Relaxed crystal structures

Ac3GaBr3 (Pm-3m), relaxed in r2SCAN+rVV10:
{"group": "Pm-3m", "cell": {"a": 6.341}, "sites": [["Ga", "1a", 0, 0, 0], ["Ac", "3d", 0.5, 0, 0], ["Br", "3c", 0, 0.5, 0.5]]}

AcSnBr (P4/nmm), relaxed in r2SCAN+rVV10:
{"group": "P4/nmm", "origin": 2, "cell": {"a": 4.442, "c": 9.606}, "sites": [["Sn", "2a", 0.75, 0.25, 0], ["Ac", "2c", 0.25, 0.25, 0.2648], ["Br", "2c", 0.25, 0.25, 0.6168]]}

Ac3GeBr3 (Pm-3m), relaxed in r2SCAN+rVV10:
{"group": "Pm-3m", "cell": {"a": 6.327}, "sites": [["Ge", "1a", 0, 0, 0], ["Ac", "3d", 0.5, 0, 0], ["Br", "3c", 0, 0.5, 0.5]]}

Ac2GeBr (R-3m), relaxed in r2SCAN+rVV10:
{"group": "R-3m", "cell": {"a": 4.613, "c": 22.064}, "sites": [["Ge", "3a", 0, 0, 0], ["Br", "3b", 0, 0, 0.5], ["Ac", "6c", 0, 0, 0.2591]]}

Ac4Sb3Br (Pm-3m), relaxed in r2SCAN+rVV10:
{"group": "Pm-3m", "cell": {"a": 6.666}, "sites": [["Br", "1a", 0, 0, 0], ["Ac", "3d", 0.5, 0, 0], ["Sb", "3c", 0, 0.5, 0.5], ["Ac", "1b", 0.5, 0.5, 0.5]]}

AcGa2 (P6/mmm), relaxed in PBEsol:
{"group": "P6/mmm", "cell": {"a": 4.343, "c": 4.613}, "sites": [["Ac", "1a", 0, 0, 0], ["Ga", "2d", "1/3", "2/3", 0.5]]}

AcGaSi (P-6m2), relaxed in r2SCAN+rVV10:
{"group": "P-6m2", "cell": {"a": 4.223, "c": 4.708}, "sites": [["Ac", "1a", 0, 0, 0], ["Ga", "1d", "1/3", "2/3", 0.5], ["Si", "1f", "2/3", "1/3", 0.5]]}

Ac3GaN (Pm-3m), relaxed in r2SCAN+rVV10:
{"group": "Pm-3m", "cell": {"a": 5.268}, "sites": [["N", "1a", 0, 0, 0], ["Ac", "3d", 0.5, 0, 0], ["Ga", "1b", 0.5, 0.5, 0.5]]}

Li2AcGa (Fm-3m), relaxed in r2SCAN+rVV10:
{"group": "Fm-3m", "cell": {"a": 7.083}, "sites": [["Ac", "4a", 0, 0, 0], ["Ga", "4b", 0.5, 0.5, 0.5], ["Li", "8c", 0.25, 0.25, 0.25]]}

Ac4As3Br (Pm-3m), relaxed in r2SCAN+rVV10:
{"group": "Pm-3m", "cell": {"a": 6.371}, "sites": [["Br", "1a", 0, 0, 0], ["Ac", "3d", 0.5, 0, 0], ["As", "3c", 0, 0.5, 0.5], ["Ac", "1b", 0.5, 0.5, 0.5]]}
